Relaxed structures: F-43m AlP(110) on P42/mnm Bi2MgO6(110)

3 cells of AlP(110) on 1 of Bi2MgO6(110), with [1-1-2] along [1-10]; the film is strained by +3.2% and +2.0% in the plane and −1.2% along its normal. The learned potential PET-MAD placed the film on the substrate, for up to three pairs of terminations. DFT then relaxed up to 6 Å on each side of the interface, with the rest of the substrate held and the rest of the film rigid, and the same atoms of each slab alone.

The interface (30 Al, 28 Bi, 14 Mg, 84 O and 30 P atoms), relaxed in r2SCAN+rVV10:
186
Lattice="6.825 0 0 0 9.7636 0 0 0 56" pbc="T T F"
O 3.411 0 7.069
O 3.395 3.241 7.174
O 3.41 6.523 7.17
O 1.311 4.885 8.24
O 5.515 4.88 8.246
O 5.57 1.603 8.334
O 5.568 8.167 8.348
O 1.261 1.596 8.358
Bi 3.416 1.639 8.352
Mg 3.411 4.882 8.351
Bi 3.414 8.125 8.352
O 1.259 8.166 8.353
Mg 0 0.001 8.627
Bi 0.006 3.227 8.602
Bi 6.824 6.538 8.6
O 3.411 3.244 9.807
O 3.414 6.515 9.805
O 3.42 9.762 9.752
O 6.821 0 10.605
O 6.822 3.287 10.629
O 6.823 6.475 10.627
O 2.086 1.603 11.907
O 4.739 1.604 11.908
Bi 3.412 3.255 11.901
O 2.055 4.881 11.927
O 4.766 4.881 11.928
Bi 3.41 6.508 11.9
O 2.085 8.159 11.908
O 4.739 8.157 11.911
Mg 3.412 9.762 11.869
Bi 0 1.624 11.97
Mg 6.822 4.881 11.969
Bi 0 8.14 11.97
O 0 3.273 13.233
O 0 6.491 13.233
O 0 0 13.273
O 3.413 0 13.985
O 3.413 3.273 14.024
O 3.413 6.491 14.024
Mg 0 0 15.335
O 1.311 1.609 15.335
Bi 3.413 1.628 15.335
O 5.514 1.609 15.335
Bi 0 3.253 15.335
O 1.35 4.882 15.335
Mg 3.413 4.882 15.335
O 5.475 4.882 15.335
Bi 0 6.51 15.335
Bi 3.413 8.135 15.335
O 1.311 8.155 15.335
O 5.514 8.155 15.335
O 3.413 3.273 16.645
O 3.413 6.491 16.645
O 3.413 0 16.685
O 0 0 17.397
O 0 3.273 17.437
O 0 6.491 17.437
Mg 3.413 0 18.747
Bi 0 1.628 18.747
O 2.102 1.609 18.747
O 4.723 1.609 18.747
Bi 3.413 3.253 18.747
Mg 0 4.882 18.747
O 2.062 4.882 18.747
O 4.763 4.882 18.747
Bi 3.413 6.51 18.747
Bi 0 8.135 18.747
O 2.102 8.155 18.747
O 4.723 8.155 18.747
O 0 0 20.097
O 0 3.273 20.058
O 0 6.491 20.058
O 3.413 0 20.81
O 3.413 3.273 20.849
O 3.413 6.491 20.849
Mg 0 0 22.16
O 1.311 1.609 22.16
Bi 3.413 1.628 22.16
O 5.514 1.609 22.16
Bi 0 3.253 22.16
O 1.35 4.882 22.16
Mg 3.413 4.882 22.16
O 5.475 4.882 22.16
Bi 0 6.51 22.16
Bi 3.413 8.135 22.16
O 1.311 8.155 22.16
O 5.514 8.155 22.16
O 3.413 0 23.51
O 3.413 3.273 23.47
O 3.413 6.491 23.47
O 0 0 24.222
O 0 3.273 24.262
O 0 6.491 24.262
Bi 6.711 8.132 25.497
Mg 3.379 0.029 25.574
Bi 6.821 1.655 25.595
Bi 3.47 3.283 25.607
Mg 0.01 4.913 25.592
Bi 3.398 6.524 25.552
O 4.785 1.479 25.668
O 2.017 5.038 25.704
O 4.643 8.196 25.655
O 2.041 1.57 25.827
O 4.832 5.11 25.832
O 2.048 8.161 25.882
O 6.679 3.338 26.893
O 0.016 9.649 26.988
O 0.025 6.832 27.134
O 3.293 9.651 27.741
O 3.34 6.589 27.894
O 2.962 3.498 28.024
Bi 1.776 8.069 28.26
Mg 6.207 0.366 28.74
Bi 2.913 1.613 28.735
O 4.984 1.802 28.734
O 0.817 1.694 28.967
Bi 6.317 3.367 28.986
Mg 2.825 5.03 29.124
Bi 5.19 7.049 29.163
O 1.286 6.072 29.878
O 6.515 8.772 30.065
O 3.637 8.335 30.211
O 4.253 5.483 30.424
O 2.904 1.351 30.741
O 1.859 3.921 30.815
P 1.001 5.248 31.176
P 6.303 1.958 31.738
Al 1.786 2.314 31.67
Al 6.21 9.356 31.707
P 4.044 8.362 31.824
Al 3.901 6.017 32.066
O 2.034 5.829 32.371
Al 5.24 2.775 33.649
P 0.607 8.549 33.611
Al 2.839 9.408 33.614
P 2.952 2.035 33.708
Al 0.731 6.182 33.724
P 5.298 5.193 33.751
P 4.047 8.503 35.512
P 6.349 1.976 35.596
Al 1.762 2.821 35.584
P 1.82 5.245 35.594
Al 4.077 6.082 35.587
Al 6.306 9.34 35.564
P 2.934 1.994 37.481
Al 5.189 2.827 37.481
P 5.209 5.249 37.481
Al 0.639 6.082 37.481
P 0.659 8.503 37.481
Al 2.914 9.336 37.481
P 6.347 1.994 39.39
Al 1.777 2.827 39.389
P 1.797 5.249 39.39
Al 4.052 6.082 39.389
P 4.072 8.503 39.39
Al 6.327 9.336 39.389
P 2.934 1.994 41.298
Al 5.189 2.827 41.298
P 5.209 5.249 41.298
Al 0.639 6.082 41.298
P 0.659 8.503 41.298
Al 2.914 9.336 41.298
P 6.347 1.994 43.206
Al 1.777 2.827 43.206
P 1.797 5.249 43.206
Al 4.052 6.082 43.206
P 4.072 8.503 43.206
Al 6.327 9.336 43.206
P 2.913 2.009 45.124
Al 5.18 2.837 45.094
P 5.188 5.264 45.124
Al 0.63 6.092 45.094
P 0.638 8.518 45.124
Al 2.906 9.346 45.094
P 6.346 1.992 47.021
P 1.796 5.247 47.021
P 4.071 8.501 47.021
Al 1.773 2.829 47.089
Al 4.048 6.084 47.089
Al 6.323 9.338 47.089
Al 4.86 3.066 48.477
Al 0.31 6.321 48.477
Al 2.585 9.575 48.477
P 2.836 2.064 49.058
P 5.111 5.318 49.058
P 0.561 8.573 49.058

The strained slab of F-43m AlP(110) alone (30 Al and 30 P atoms), relaxed in r2SCAN+rVV10:
60
Lattice="6.825 0 0 0 9.7636 0 0 0 30.72" pbc="T T F"
P 6.382 1.773 6.646
P 1.831 5.028 6.646
P 4.106 8.283 6.645
Al 1.581 2.777 7.229
Al 3.856 6.032 7.229
Al 6.131 9.286 7.229
Al 5.32 2.543 8.615
Al 0.769 5.797 8.615
Al 3.044 9.052 8.614
P 3.069 1.704 8.685
P 5.344 4.959 8.685
P 0.794 8.213 8.685
P 6.462 1.721 10.579
Al 1.902 2.551 10.611
P 1.912 4.977 10.579
Al 4.178 5.804 10.611
P 4.186 8.23 10.578
Al 6.452 9.059 10.611
P 3.066 1.707 12.498
Al 5.321 2.54 12.498
P 5.341 4.962 12.498
Al 0.771 5.795 12.498
P 0.791 8.216 12.498
Al 3.046 9.049 12.498
P 6.479 1.707 14.406
Al 1.909 2.54 14.406
P 1.929 4.962 14.406
Al 4.184 5.795 14.406
P 4.204 8.216 14.406
Al 6.459 9.049 14.406
P 3.066 1.707 16.315
Al 5.321 2.54 16.314
P 5.341 4.962 16.315
Al 0.771 5.795 16.314
P 0.791 8.216 16.315
Al 3.046 9.049 16.314
P 6.479 1.707 18.223
Al 1.909 2.54 18.223
P 1.929 4.962 18.223
Al 4.184 5.795 18.223
P 4.204 8.216 18.223
Al 6.459 9.049 18.223
P 3.045 1.722 20.141
Al 5.312 2.55 20.111
P 5.32 4.977 20.141
Al 0.762 5.804 20.111
P 0.77 8.231 20.141
Al 3.038 9.059 20.111
P 6.478 1.705 22.038
P 1.927 4.96 22.038
P 4.202 8.214 22.038
Al 1.905 2.542 22.106
Al 4.18 5.797 22.106
Al 6.455 9.051 22.106
Al 4.992 2.779 23.494
Al 0.442 6.034 23.494
Al 2.717 9.288 23.494
P 2.968 1.777 24.075
P 5.243 5.031 24.075
P 0.693 8.286 24.075
